Relaxed point defects in ScInRb2Se4 (R-3m)

Each is one defect in a periodic cell, named by the atoms that it adds and removes. Nearby atoms may have rearranged, and its site needn't be the most stable one. Unless it was free, the lattice is the bulk crystal's, which may come from another functional.

Sc in place of one Se atom (In7Rb14Sc8Se27, charge +3), relaxed in r2SCAN:
56
Lattice="-10.1578 3.5188 0 -2.0316 10.5563 0 -2.0316 -1.1729 -15.8086" pbc="T T T"
Sc -8.121 9.372 -15.807
Se -6.099 1.176 -14.373
Se -12.19 4.686 -14.376
Se -8.149 4.689 -14.414
Se -4.07 4.696 -14.375
Se -10.152 8.198 -14.391
Se -6.046 8.211 -14.405
Se -12.17 11.736 -14.376
Rb -6.206 3.587 -12.082
Rb -12.171 7.101 -12.052
Rb -8.043 7.1 -12.1
Rb -4.053 -0.015 -12.042
Rb -10.173 3.551 -12.027
Rb -4.037 7.052 -12.032
Rb -10.132 10.531 -12.021
Se -4.218 2.452 -9.719
Se -9.969 6.043 -9.621
Se -8.21 2.349 -9.488
Se -6.062 5.96 -9.478
Se -12.206 9.482 -9.454
Se -8.084 9.465 -9.434
In -2.012 1.473 -8.572
In -4.079 4.621 -8.117
In -8.067 4.676 -8.063
In -6.053 1.258 -8.032
In -10.22 8.193 -7.958
In -6.598 8.008 -7.81
In -11.744 11.517 -7.795
Sc -4.069 9.803 -6.893
Se -2.112 3.481 -6.612
Se -4.11 7.274 -6.6
Se -6.048 3.52 -6.53
Se -9.866 3.326 -6.264
Se -8.319 6.809 -6.346
Se -9.968 10.409 -6.345
Se -6.378 10.417 -6.244
Rb -4.067 2.34 -3.88
Rb -6.083 5.844 -3.888
Rb -2.054 5.847 -3.913
Rb -10.27 5.824 -3.821
Rb -10.001 12.821 -3.796
Rb -8.17 9.235 -3.722
Rb -4.055 9.338 -3.584
Se -8.13 4.682 -1.504
Se -4.06 4.681 -1.49
Se -10.203 8.187 -1.452
Se -1.986 8.175 -1.462
Se -2.051 1.173 -1.436
Se -6.099 8.168 -1.437
Se -8.087 11.693 -1.449
Sc -10.126 3.516 -0.024
Sc -6.092 3.511 -0.041
Sc -2.05 3.518 -0.008
Sc -8.15 7.016 -0.028
Sc -4.05 7.015 -0.026
Sc -10.14 10.542 -0.012

Sc in place of one Se atom (In7Rb14Sc8Se27, charge +5), loosely relaxed in r2SCAN:
56
Lattice="-10.1578 3.5188 0 -2.0316 10.5563 0 -2.0316 -1.1729 -15.8086" pbc="T T T"
Sc -12.177 2.36 -15.8
Sc -6.078 5.872 -15.806
Se -6.098 1.177 -14.397
Se -12.179 4.713 -14.368
Se -8.123 4.7 -14.392
Se -4.04 4.705 -14.384
Se -10.151 8.207 -14.404
Se -6.078 8.224 -14.369
Se -12.161 11.743 -14.367
Rb -4.065 0.024 -12.086
Rb -10.128 3.546 -12.054
Rb -6.091 3.508 -12.112
Rb -4.04 7.041 -12.067
Rb -12.154 7.087 -12.051
Rb -8.121 7.077 -12.067
Rb -10.112 10.496 -12.044
Se -8.055 2.282 -9.55
Se -4.048 2.367 -9.556
Se -6.106 5.755 -9.585
Se -10.093 5.918 -9.473
Se -12.212 9.473 -9.419
Se -7.896 9.386 -9.345
In -8.107 4.548 -8.072
In -5.978 1.238 -7.951
In -2.03 1.833 -7.965
In -4.141 4.663 -8.047
In -6.677 7.625 -7.871
In -10.148 8.232 -7.923
In -11.602 11.495 -7.894
Sc -4.257 9.513 -7.452
Se -4.344 7.174 -6.564
Se -10.18 3.234 -6.531
Se -6.112 3.519 -6.497
Se -2.111 3.832 -6.368
Se -8.42 6.715 -6.3
Se -9.883 10.449 -6.334
Se -6.005 10.763 -6.269
Rb -4.082 2.44 -3.77
Rb -10.308 5.805 -3.765
Rb -6.115 5.836 -3.807
Rb -2.033 5.976 -3.78
Rb -8.058 9.29 -3.778
Rb -10.121 12.902 -3.82
Rb -4.068 9.378 -3.66
Se -8.148 4.688 -1.471
Se -10.17 8.206 -1.471
Se -8.126 11.716 -1.47
Se -2.058 1.171 -1.416
Se -4.06 4.721 -1.447
Se -6.09 8.182 -1.428
Se -2.012 8.235 -1.428
Sc -6.098 3.523 -0.032
Sc -2.034 3.533 -0.015
Sc -8.137 7.029 -0.026
Sc -10.141 10.564 -0.022
Sc -6.1 10.553 -0.01

Sc in place of one Se atom (In7Rb14Sc8Se27, charge -1), loosely relaxed in r2SCAN:
56
Lattice="-10.1578 3.5188 0 -2.0316 10.5563 0 -2.0316 -1.1729 -15.8086" pbc="T T T"
Sc -4.07 2.354 -15.802
Sc -6.096 5.862 -15.804
Se -6.088 1.154 -14.37
Se -12.191 4.665 -14.352
Se -8.152 4.676 -14.364
Se -4.05 4.72 -14.358
Se -10.151 8.204 -14.378
Se -6.072 8.224 -14.359
Se -12.202 11.745 -14.365
Rb -6.09 3.507 -12.02
Rb -12.171 6.98 -11.955
Rb -8.067 7.08 -11.964
Rb -10.222 10.577 -11.968
Rb -4.014 -0.01 -11.808
Rb -10.199 3.48 -11.801
Rb -4.081 7.094 -11.803
Se -7.986 2.397 -9.569
Se -4.168 2.437 -9.557
Se -6.124 5.698 -9.559
Se -10.001 5.951 -9.597
Se -12.206 9.224 -9.595
Se -8.271 9.502 -9.593
In -6.199 8.149 -8.395
In -12.089 11.668 -8.363
In -2.004 1.311 -8.343
In -10.153 8.232 -7.973
In -6.029 1.171 -7.931
In -8.17 4.638 -7.93
In -4.086 4.75 -7.934
Sc -4.069 9.387 -6.993
Se -2.035 3.516 -6.568
Se -8.12 7.048 -6.565
Se -10.173 10.567 -6.558
Se -6.096 3.518 -6.443
Se -10.026 3.54 -6.122
Se -4.089 6.916 -6.134
Se -6.188 10.638 -6.138
Rb -4.016 2.499 -3.961
Rb -6.26 5.827 -3.959
Rb -1.92 5.837 -3.984
Rb -10.194 5.973 -3.997
Rb -8.206 9.291 -3.987
Rb -10.036 12.772 -3.956
Rb -4.067 9.377 -3.684
Se -8.156 4.665 -1.466
Se -8.097 11.71 -1.458
Se -2.032 1.205 -1.445
Se -4.065 4.719 -1.446
Se -10.164 8.198 -1.428
Se -6.122 8.183 -1.435
Se -2.006 8.184 -1.442
Sc -6.099 3.516 -0.024
Sc -8.14 7.011 -0.004
Sc -10.14 10.556 -0.004
Sc -6.089 10.552 -0.008
Sc -12.187 14.07 -0.009

Sc in place of one Se atom (In7Rb14Sc8Se27, charge +2, atomic moments summing to 0.6 μB), relaxed in r2SCAN:
56
Lattice="-10.1578 3.5188 0 -2.0316 10.5563 0 -2.0316 -1.1729 -15.8086" pbc="T T T"
Sc -4.066 2.358 -15.805
Sc -6.084 5.864 -15.782
Se -6.106 1.153 -14.395
Se -8.146 4.676 -14.365
Se -10.161 8.211 -14.386
Se -6.085 8.234 -14.366
Se -12.201 11.756 -14.389
Se -12.194 4.7 -14.339
Se -4.056 4.701 -14.345
Rb -6.16 3.415 -12.059
Rb -10.254 10.576 -12.053
Rb -10.178 3.514 -11.967
Rb -12.192 7.099 -11.967
Rb -8.144 7.059 -12.03
Rb -4.082 7.067 -11.978
Rb -6.111 10.542 -11.965
Se -6.134 5.659 -9.648
Se -8.347 9.511 -9.586
Se -4.144 2.377 -9.541
Se -10.134 5.894 -9.536
Se -8.223 2.288 -9.423
Se -12.273 9.461 -9.417
In -6.325 8.089 -8.526
In -2.072 1.578 -8.075
In -6.058 1.201 -7.977
In -8.105 4.658 -8.035
In -4.134 4.721 -7.998
In -10.112 8.177 -7.966
In -11.749 11.425 -7.7
Sc -4.323 9.39 -7.037
Se -8.062 6.975 -6.593
Se -6.096 3.529 -6.492
Se -2.028 3.654 -6.465
Se -10.133 3.339 -6.418
Se -3.847 6.999 -6.271
Se -9.881 10.424 -6.293
Se -6.157 10.796 -6.15
Rb -10.161 5.848 -3.962
Rb -6.088 5.874 -3.917
Rb -10.097 12.872 -3.872
Rb -4.055 2.513 -3.813
Rb -1.926 5.859 -3.789
Rb -8.046 9.249 -3.806
Rb -4.044 9.397 -3.631
Se -2.026 1.212 -1.451
Se -8.138 4.698 -1.495
Se -8.118 11.712 -1.475
Se -4.061 4.735 -1.435
Se -10.149 8.178 -1.443
Se -6.083 8.175 -1.415
Se -2.008 8.21 -1.428
Sc -10.153 3.545 -0.008
Sc -6.105 3.525 -0.041
Sc -8.135 7.019 -0.002
Sc -10.145 10.551 -0.014
Sc -6.097 10.557 -0.014

Sc in place of one Se atom (In7Rb14Sc8Se27, charge +4, atomic moments summing to 0.6 μB), loosely relaxed in r2SCAN:
56
Lattice="-10.1578 3.5188 0 -2.0316 10.5563 0 -2.0316 -1.1729 -15.8086" pbc="T T T"
Sc -12.171 2.359 -15.806
Se -6.103 1.174 -14.392
Se -12.18 4.707 -14.368
Se -8.137 4.7 -14.389
Se -4.048 4.705 -14.374
Se -10.157 8.207 -14.401
Se -6.071 8.225 -14.374
Se -12.166 11.742 -14.361
Rb -4.061 0.025 -12.097
Rb -10.137 3.545 -12.053
Rb -6.124 3.506 -12.131
Rb -4.049 7.041 -12.068
Rb -12.161 7.084 -12.068
Rb -8.102 7.095 -12.094
Rb -10.11 10.494 -12.052
Se -4.119 2.41 -9.602
Se -6.115 5.753 -9.583
Se -8.075 2.267 -9.53
Se -10.028 5.975 -9.528
Se -12.196 9.473 -9.433
Se -7.868 9.4 -9.345
In -2.022 1.81 -8.16
In -8.121 4.541 -8.062
In -4.13 4.668 -8.06
In -5.965 1.224 -7.92
In -6.65 7.636 -7.873
In -10.151 8.223 -7.919
In -11.641 11.496 -7.865
Sc -4.271 9.62 -7.329
Se -4.311 7.186 -6.598
Se -10.12 3.219 -6.464
Se -6.105 3.524 -6.496
Se -2.112 3.743 -6.431
Se -8.396 6.717 -6.301
Se -9.909 10.424 -6.328
Se -6.113 10.726 -6.165
Rb -4.073 2.45 -3.754
Rb -10.301 5.801 -3.763
Rb -6.097 5.853 -3.802
Rb -2.035 5.946 -3.793
Rb -10.094 12.891 -3.799
Rb -8.083 9.28 -3.742
Rb -4.061 9.376 -3.642
Se -8.139 4.692 -1.48
Se -10.177 8.204 -1.467
Se -8.117 11.718 -1.462
Se -2.051 1.176 -1.416
Se -4.054 4.724 -1.447
Se -6.083 8.186 -1.427
Se -2.005 8.226 -1.436
Sc -6.099 3.526 -0.03
Sc -2.036 3.533 -0.008
Sc -8.136 7.03 -0.026
Sc -4.047 7.043 0.001
Sc -10.142 10.563 -0.018
Sc -6.099 10.553 -0.009

Sc in place of one Rb atom (In7Rb13Sc8Se28, charge +2), loosely relaxed in r2SCAN:
56
Lattice="-10.1578 3.5188 0 -2.0316 10.5563 0 -2.0316 -1.1729 -15.8086" pbc="T T T"
Sc -12.126 9.352 -15.804
Se -4.084 4.763 -14.45
Se -6.1 1.183 -14.354
Se -12.229 4.692 -14.413
Se -8.132 4.728 -14.377
Se -10.157 8.216 -14.355
Se -6.101 8.205 -14.422
Se -12.257 11.721 -14.445
Rb -10.23 3.524 -11.998
Rb -6.069 3.553 -11.95
Rb -4.041 7.091 -11.981
Rb -6.071 10.477 -11.977
Rb -12.225 7.024 -11.944
Rb -8.109 7.048 -11.914
Rb -10.176 10.584 -11.928
Se -4.052 2.136 -9.376
Se -8.261 2.453 -9.413
Se -5.913 5.948 -9.354
Se -10.122 5.812 -9.32
Se -12.216 9.376 -9.34
Se -8.066 9.412 -9.312
Se -4.037 9.367 -9.195
In -6.309 1.253 -8.059
In -4.013 4.448 -8.039
In -7.942 4.819 -8.019
In -10.145 8.199 -7.893
In -1.973 1.131 -7.752
In -12.187 11.684 -7.795
In -6.079 8.252 -7.738
Se -6.076 3.491 -6.478
Se -2.041 3.491 -6.395
Se -8.104 7.01 -6.38
Se -10.131 10.571 -6.396
Se -10.238 3.41 -6.031
Se -4.007 7.17 -6.022
Se -5.828 10.409 -5.946
Sc -3.895 9.29 -4.547
Rb -4.12 2.416 -3.856
Rb -7.976 2.344 -3.846
Rb -1.953 5.748 -3.834
Rb -6.144 5.804 -3.848
Rb -10.151 5.925 -3.829
Rb -8.191 9.381 -3.847
Se -2.325 8.386 -1.858
Se -2.092 1.158 -1.571
Se -6.11 8.258 -1.566
Se -8.143 4.7 -1.462
Se -4.094 4.696 -1.459
Se -10.161 8.223 -1.43
Se -8.138 11.726 -1.438
Sc -0.076 0.014 -0.134
Sc -4.109 7.094 -0.133
Sc -6.115 3.534 -0.005
Sc -2.066 3.527 -0.033
Sc -8.123 7.035 -0.028
Sc -6.087 10.563 -0.049

Sc in place of one Rb atom (In7Rb13Sc8Se28, charge +1, atomic moments summing to 0.7 μB), loosely relaxed in r2SCAN:
56
Lattice="-10.1578 3.5188 0 -2.0316 10.5563 0 -2.0316 -1.1729 -15.8086" pbc="T T T"
Sc -12.13 9.356 -15.802
Se -6.102 1.182 -14.354
Se -12.229 4.693 -14.406
Se -8.133 4.724 -14.373
Se -4.081 4.761 -14.438
Se -10.162 8.219 -14.352
Se -6.104 8.21 -14.413
Se -12.253 11.723 -14.433
Rb -10.226 3.534 -11.973
Rb -6.085 10.486 -11.956
Rb -6.064 3.542 -11.928
Rb -12.228 7.016 -11.918
Rb -8.107 7.05 -11.888
Rb -4.044 7.089 -11.948
Rb -10.184 10.585 -11.898
Se -4.059 2.151 -9.375
Se -8.244 2.457 -9.427
Se -10.13 5.841 -9.353
Se -5.947 5.899 -9.381
Se -12.218 9.353 -9.368
Se -8.082 9.415 -9.336
Se -4.062 9.402 -9.286
In -6.304 1.245 -8.045
In -4.015 4.467 -8.032
In -7.978 4.809 -8
In -10.135 8.205 -7.891
In -1.961 1.123 -7.767
In -6.058 8.234 -7.758
In -12.217 11.693 -7.818
Se -6.067 3.495 -6.466
Se -2.029 3.513 -6.398
Se -8.124 6.988 -6.37
Se -10.103 10.553 -6.385
Se -10.237 3.413 -6.057
Se -4.01 7.193 -6.029
Se -5.818 10.406 -5.967
Sc -3.9 9.307 -4.512
Rb -7.997 2.336 -3.875
Rb -4.1 2.404 -3.883
Rb -6.138 5.813 -3.877
Rb -1.953 5.78 -3.861
Rb -10.164 5.913 -3.851
Rb -8.158 9.365 -3.875
Se -2.279 8.36 -1.788
Se -2.088 1.167 -1.547
Se -8.138 4.701 -1.461
Se -4.093 4.697 -1.458
Se -6.112 8.247 -1.542
Se -10.16 8.224 -1.433
Se -8.14 11.725 -1.444
Sc -0.069 0.011 -0.122
Sc -4.101 7.093 -0.118
Sc -6.114 3.531 -0.002
Sc -2.064 3.53 -0.029
Sc -8.124 7.034 -0.022
Sc -6.089 10.564 -0.047

In in place of one Se atom (In8Rb14Sc7Se27, charge +1), relaxed in r2SCAN:
56
Lattice="-10.1578 3.5188 0 -2.0316 10.5563 0 -2.0316 -1.1729 -15.8086" pbc="T T T"
Sc -6.089 5.856 -15.805
Se -6.092 1.135 -14.402
Se -4.053 4.692 -14.361
Se -10.16 8.217 -14.386
Se -12.225 11.758 -14.372
Se -12.192 4.701 -14.332
Se -8.125 4.66 -14.349
Se -6.104 8.214 -14.349
Rb -6.052 3.346 -12.014
Rb -8.205 7.002 -11.984
Rb -10.288 10.605 -12.042
Rb -4.138 7.015 -11.922
Rb -12.169 7.082 -11.925
Rb -6.105 10.524 -11.903
Rb -10.186 3.49 -11.847
Se -6.228 5.537 -9.601
Se -8.438 9.488 -9.614
Se -8.084 2.313 -9.406
Se -3.946 2.328 -9.419
Se -10.22 5.848 -9.384
Se -12.272 9.427 -9.422
In -6.659 7.905 -8.465
In -4.271 9.1 -8.511
In -5.942 1.209 -7.952
In -8.148 4.586 -7.879
In -4.111 4.794 -7.926
In -10.23 8.256 -7.946
In -11.86 11.671 -7.751
In -1.943 1.525 -7.656
Se -8.143 7.018 -6.503
Se -5.888 10.619 -6.495
Se -6.027 3.52 -6.416
Se -3.952 7.098 -6.416
Se -10.067 3.613 -6.268
Se -2.009 3.746 -6.296
Se -9.937 10.547 -6.349
Rb -6.067 5.877 -3.957
Rb -8.078 2.363 -3.87
Rb -4.04 2.354 -3.903
Rb -10.139 5.944 -3.855
Rb -7.991 9.348 -3.91
Rb -4.037 9.386 -3.894
Rb -1.975 5.975 -3.836
Se -2.025 1.173 -1.472
Se -8.125 4.706 -1.467
Se -4.058 4.695 -1.467
Se -10.138 8.224 -1.453
Se -6.076 8.18 -1.455
Se -8.122 11.715 -1.479
Se -2.034 8.238 -1.437
Sc -0.011 0.023 -0.001
Sc -6.1 3.517 -0.032
Sc -2.023 3.516 -0.019
Sc -8.122 7.028 0.001
Sc -6.09 10.539 -0.029
Sc -10.157 10.569 -0.017

In in place of one Se atom (In8Rb14Sc7Se27, charge +3), loosely relaxed in r2SCAN:
56
Lattice="-10.1578 3.5188 0 -2.0316 10.5563 0 -2.0316 -1.1729 -15.8086" pbc="T T T"
Sc -2.032 -1.16 -15.79
Sc -6.087 5.86 -15.799
Sc -8.134 9.377 -15.807
Se -6.101 1.174 -14.365
Se -8.128 4.689 -14.361
Se -4.056 4.695 -14.361
Se -10.16 8.208 -14.38
Se -12.184 11.735 -14.352
Se -12.186 4.703 -14.344
Se -6.096 8.217 -14.342
Rb -4.072 0.022 -11.999
Rb -10.144 3.521 -11.993
Rb -6.09 3.517 -12.011
Rb -8.156 7.042 -12.008
Rb -4.068 7.027 -12.006
Rb -12.168 7.082 -12.006
Rb -10.143 10.512 -12.011
Se -8.077 2.26 -9.464
Se -4.003 2.415 -9.457
Se -6.153 5.862 -9.453
Se -10.193 5.882 -9.412
Se -8.09 9.359 -9.389
Se -12.187 9.454 -9.39
In -4.082 9.354 -8.733
In -8.148 4.564 -7.971
In -5.956 1.207 -7.947
In -4.142 4.79 -7.937
In -10.159 8.218 -7.922
In -2.046 1.703 -7.776
In -11.7 11.508 -7.756
In -6.547 7.911 -7.747
Se -10.266 3.396 -6.606
Se -4.14 7.218 -6.572
Se -5.932 10.53 -6.583
Se -6.097 3.508 -6.443
Se -2.079 3.771 -6.283
Se -8.331 6.832 -6.287
Se -9.92 10.456 -6.268
Rb -4.09 2.311 -3.846
Rb -8.145 2.382 -3.846
Rb -10.252 5.815 -3.769
Rb -6.057 5.849 -3.843
Rb -2.045 5.965 -3.774
Rb -8.037 9.323 -3.776
Rb -4.059 9.393 -3.806
Se -8.132 4.696 -1.46
Se -4.058 4.683 -1.457
Se -10.164 8.207 -1.46
Se -8.137 11.725 -1.466
Se -2.056 1.161 -1.429
Se -6.069 8.189 -1.438
Se -2.031 8.24 -1.429
Sc -6.097 3.52 -0.013
Sc -2.037 3.52 0
Sc -8.128 7.032 -0.006
Sc -10.153 10.561 -0.008

In in place of one Se atom (In8Rb14Sc7Se27, charge -1), relaxed in r2SCAN:
56
Lattice="-10.1578 3.5188 0 -2.0316 10.5563 0 -2.0316 -1.1729 -15.8086" pbc="T T T"
Sc -4.07 2.336 -15.791
Sc -8.132 2.35 -15.791
Sc -10.152 5.859 -15.804
Sc -6.089 5.873 -15.793
Sc -4.072 9.383 -15.803
Se -10.158 8.214 -14.371
Se -6.092 1.158 -14.333
Se -12.187 4.676 -14.334
Se -8.142 4.701 -14.332
Se -4.049 4.709 -14.34
Se -6.078 8.228 -14.329
Se -12.211 11.741 -14.333
Rb -6.091 3.522 -11.94
Rb -12.158 6.994 -11.915
Rb -8.098 7.117 -11.909
Rb -10.232 10.552 -11.91
Rb -4.048 0.028 -11.785
Rb -10.142 3.501 -11.792
Rb -4.086 7.041 -11.785
Se -7.985 2.324 -9.482
Se -4.115 2.493 -9.472
Se -6.2 5.763 -9.484
Se -10.037 5.942 -9.511
Se -12.202 9.233 -9.487
Se -8.258 9.486 -9.489
In -4.042 9.387 -8.744
In -2.026 1.443 -7.994
In -6.319 8.094 -7.979
In -10.154 8.208 -7.97
In -11.958 11.574 -7.962
In -5.974 1.188 -7.893
In -8.17 4.587 -7.933
In -4.138 4.78 -7.895
Se -6.104 3.515 -6.407
Se -2 3.557 -6.415
Se -8.171 7.015 -6.428
Se -10.121 10.504 -6.402
Se -10.03 3.554 -6.287
Se -4.085 6.9 -6.245
Se -6.173 10.65 -6.245
Rb -4.051 9.384 -4.037
Rb -4.047 2.445 -3.934
Rb -6.178 5.83 -3.93
Rb -10.182 5.878 -3.925
Rb -2 5.857 -3.911
Rb -8.124 9.335 -3.919
Rb -10.103 12.836 -3.936
Se -2.038 1.169 -1.453
Se -8.139 4.676 -1.437
Se -4.07 4.703 -1.419
Se -10.164 8.198 -1.426
Se -6.078 8.205 -1.445
Se -2.04 8.215 -1.449
Se -8.117 11.732 -1.437
Sc -10.16 10.565 0.001
Sc -6.086 10.555 -0.002

In in place of one Se atom (In8Rb14Sc7Se27, charge -3), relaxed in r2SCAN:
56
Lattice="-10.1578 3.5188 0 -2.0316 10.5563 0 -2.0316 -1.1729 -15.8086" pbc="T T T"
Se -6.115 1.177 -14.368
Se -12.194 4.682 -14.383
Se -8.111 4.718 -14.371
Se -4.054 4.679 -14.374
Se -6.087 8.218 -14.379
Se -12.204 11.74 -14.371
Se -10.153 8.215 -14.346
Rb -4.149 0.053 -11.888
Rb -6.084 3.53 -11.875
Rb -10.047 3.591 -11.894
Rb -4.085 6.921 -11.89
Rb -12.17 6.909 -11.847
Rb -8.034 7.138 -11.838
Rb -10.28 10.603 -11.835
Se -8.039 2.378 -9.467
Se -4.126 2.404 -9.46
Se -6.13 5.79 -9.454
Se -10.015 5.933 -9.501
Se -12.222 9.215 -9.504
Se -8.246 9.498 -9.49
In -4.04 9.377 -9.399
In -10.158 8.215 -8.011
In -6.063 1.19 -7.926
In -8.128 4.656 -7.941
In -4.098 4.696 -7.931
In -1.995 1.149 -7.839
In -6.063 8.232 -7.828
In -12.224 11.71 -7.817
Se -6.099 3.503 -6.41
Se -1.986 3.488 -6.443
Se -8.127 7.09 -6.448
Se -10.202 10.526 -6.429
Se -9.921 3.634 -6.138
Se -4.102 6.765 -6.126
Se -6.268 10.685 -6.137
Rb -4.046 9.371 -4.086
Rb -4.031 2.511 -3.964
Rb -10.036 12.782 -3.956
Rb -6.28 5.809 -3.949
Rb -1.952 5.813 -3.932
Rb -10.178 5.957 -3.934
Rb -8.186 9.324 -3.94
Se -2.042 1.166 -1.479
Se -4.072 4.709 -1.458
Se -6.092 8.209 -1.472
Se -2.026 8.203 -1.476
Se -8.15 4.672 -1.446
Se -10.151 8.211 -1.426
Se -8.105 11.719 -1.45
Sc -6.101 3.524 -0.012
Sc -2.042 3.511 -0.007
Sc -8.12 7.041 -0.009
Sc -4.054 7.044 -0.021
Sc -6.091 10.55 -0.017
Sc -2.044 10.547 -0.021
Sc -10.151 10.564 0.001

In in place of one Se atom (In8Rb14Sc7Se27, charge +2, atomic moments summing to 0.6 μB), relaxed in r2SCAN:
56
Lattice="-10.1578 3.5188 0 -2.0316 10.5563 0 -2.0316 -1.1729 -15.8086" pbc="T T T"
Sc -6.081 5.862 -15.802
Se -6.089 1.156 -14.393
Se -8.125 4.675 -14.361
Se -4.049 4.693 -14.364
Se -10.155 8.212 -14.397
Se -6.092 8.224 -14.354
Se -12.198 11.747 -14.374
Se -12.182 4.702 -14.349
Rb -4.061 0.003 -11.957
Rb -6.09 3.42 -12.02
Rb -8.172 7.033 -12.002
Rb -4.095 7.035 -11.97
Rb -12.163 7.082 -11.974
Rb -10.212 10.558 -12.041
Rb -10.166 3.504 -11.924
Se -6.194 5.654 -9.561
Se -8.296 9.451 -9.528
Se -8.123 2.259 -9.411
Se -3.989 2.39 -9.447
Se -10.213 5.863 -9.4
Se -12.231 9.445 -9.414
In -4.253 9.237 -8.568
In -6.641 7.869 -8.188
In -5.953 1.22 -7.94
In -8.172 4.552 -7.924
In -4.122 4.793 -7.936
In -10.201 8.233 -7.945
In -2.022 1.627 -7.725
In -11.791 11.531 -7.707
Se -3.976 7.158 -6.494
Se -5.917 10.63 -6.523
Se -10.189 3.474 -6.448
Se -6.069 3.533 -6.429
Se -8.224 6.916 -6.402
Se -2.034 3.774 -6.296
Se -9.896 10.482 -6.299
Rb -8.114 2.37 -3.871
Rb -4.066 2.354 -3.879
Rb -6.042 5.872 -3.904
Rb -4.058 9.391 -3.853
Rb -10.19 5.85 -3.842
Rb -1.999 5.973 -3.805
Rb -7.996 9.323 -3.844
Se -2.034 1.171 -1.461
Se -8.119 4.702 -1.477
Se -4.051 4.698 -1.464
Se -10.144 8.209 -1.471
Se -8.125 11.72 -1.483
Se -6.063 8.185 -1.445
Se -2.029 8.241 -1.439
Sc -10.156 3.539 -0.003
Sc -6.093 3.519 -0.033
Sc -2.023 3.521 -0.02
Sc -8.12 7.029 -0.014
Sc -6.089 10.549 -0.022
Sc -10.15 10.563 -0.025

In in place of one Se atom (In8Rb14Sc7Se27, charge -2, atomic moments summing to 0.6 μB), loosely relaxed in r2SCAN:
56
Lattice="-10.1578 3.5188 0 -2.0316 10.5563 0 -2.0316 -1.1729 -15.8086" pbc="T T T"
Se -6.105 1.166 -14.362
Se -12.19 4.676 -14.366
Se -8.12 4.709 -14.364
Se -4.053 4.688 -14.367
Se -10.155 8.214 -14.365
Se -6.081 8.22 -14.366
Se -12.205 11.739 -14.364
Rb -6.086 3.523 -11.894
Rb -12.165 6.949 -11.871
Rb -8.063 7.128 -11.863
Rb -10.259 10.581 -11.861
Rb -4.103 0.037 -11.842
Rb -10.088 3.547 -11.847
Rb -4.083 6.977 -11.842
Se -8.023 2.349 -9.47
Se -4.113 2.435 -9.462
Se -6.159 5.789 -9.463
Se -10.033 5.934 -9.499
Se -12.214 9.231 -9.491
Se -8.245 9.489 -9.488
In -4.044 9.382 -9.226
In -8.139 4.632 -7.952
In -10.155 8.215 -8.01
In -6.036 1.191 -7.926
In -2.012 1.248 -7.876
In -4.114 4.721 -7.932
In -6.146 8.187 -7.86
In -12.133 11.667 -7.85
Se -6.101 3.509 -6.413
Se -1.992 3.516 -6.436
Se -8.141 7.057 -6.445
Se -10.172 10.52 -6.422
Se -9.972 3.601 -6.213
Se -4.091 6.826 -6.192
Se -6.237 10.669 -6.191
Rb -4.051 9.377 -4.075
Rb -4.038 2.478 -3.962
Rb -6.227 5.813 -3.954
Rb -10.068 12.812 -3.959
Rb -1.976 5.832 -3.932
Rb -10.174 5.92 -3.943
Rb -8.163 9.332 -3.942
Se -2.04 1.165 -1.474
Se -8.141 4.677 -1.451
Se -6.09 8.203 -1.467
Se -2.029 8.208 -1.473
Se -4.071 4.703 -1.443
Se -10.158 8.204 -1.432
Se -8.113 11.723 -1.449
Sc -6.101 3.522 -0.004
Sc -2.039 3.505 -0.002
Sc -8.121 7.036 -0.004
Sc -4.055 7.046 -0.015
Sc -6.088 10.549 -0.018
Sc -10.156 10.562 -0.004
Sc -2.04 10.55 -0.021

In in place of one Rb atom (In8Rb13Sc7Se28, charge +2), relaxed in r2SCAN:
56
Lattice="-10.1578 3.5188 0 -2.0316 10.5563 0 -2.0316 -1.1729 -15.8086" pbc="T T T"
Sc -8.132 2.352 -15.807
Se -6.087 1.178 -14.351
Se -12.212 4.706 -14.388
Se -8.134 4.718 -14.363
Se -4.063 4.724 -14.395
Se -10.165 8.215 -14.364
Se -6.098 8.212 -14.364
Se -12.215 11.735 -14.393
Rb -10.223 3.538 -11.987
Rb -4.024 7.078 -11.971
Rb -6.074 10.501 -11.97
Rb -6.078 3.539 -11.949
Rb -12.208 7.027 -11.935
Rb -8.119 7.053 -11.919
Rb -10.167 10.569 -11.932
Se -4.074 2.163 -9.385
Se -8.246 2.452 -9.425
Se -5.933 5.924 -9.388
Se -10.116 5.835 -9.334
Se -12.216 9.354 -9.347
Se -8.103 9.427 -9.339
Se -4.047 9.373 -9.284
In -6.315 1.257 -8.032
In -4.031 4.453 -8.01
In -7.944 4.822 -8.003
In -10.15 8.207 -7.865
In -12.193 11.681 -7.876
In -1.972 1.153 -7.842
In -6.106 8.242 -7.848
Se -6.099 3.494 -6.44
Se -2.05 3.49 -6.392
Se -8.106 7.017 -6.386
Se -10.151 10.58 -6.393
Se -10.206 3.437 -6.175
Se -4.059 7.123 -6.176
Se -5.944 10.475 -6.117
In -3.998 9.339 -4.768
Rb -4.078 2.361 -3.821
Rb -6.11 5.849 -3.823
Rb -10.178 5.861 -3.825
Rb -2.012 5.85 -3.827
Rb -8.129 9.37 -3.827
Rb -10.119 12.899 -3.816
Se -2.137 8.275 -1.56
Se -2.055 1.125 -1.499
Se -6.054 8.247 -1.502
Se -8.127 4.702 -1.442
Se -4.078 4.69 -1.438
Se -10.161 8.219 -1.45
Se -8.135 11.73 -1.438
Sc -0.027 0.02 -0.039
Sc -2.048 3.516 -0.029
Sc -8.12 7.051 -0.023
Sc -4.076 7.058 -0.029
Sc -10.151 10.559 -0.024
Sc -6.092 10.559 -0.013
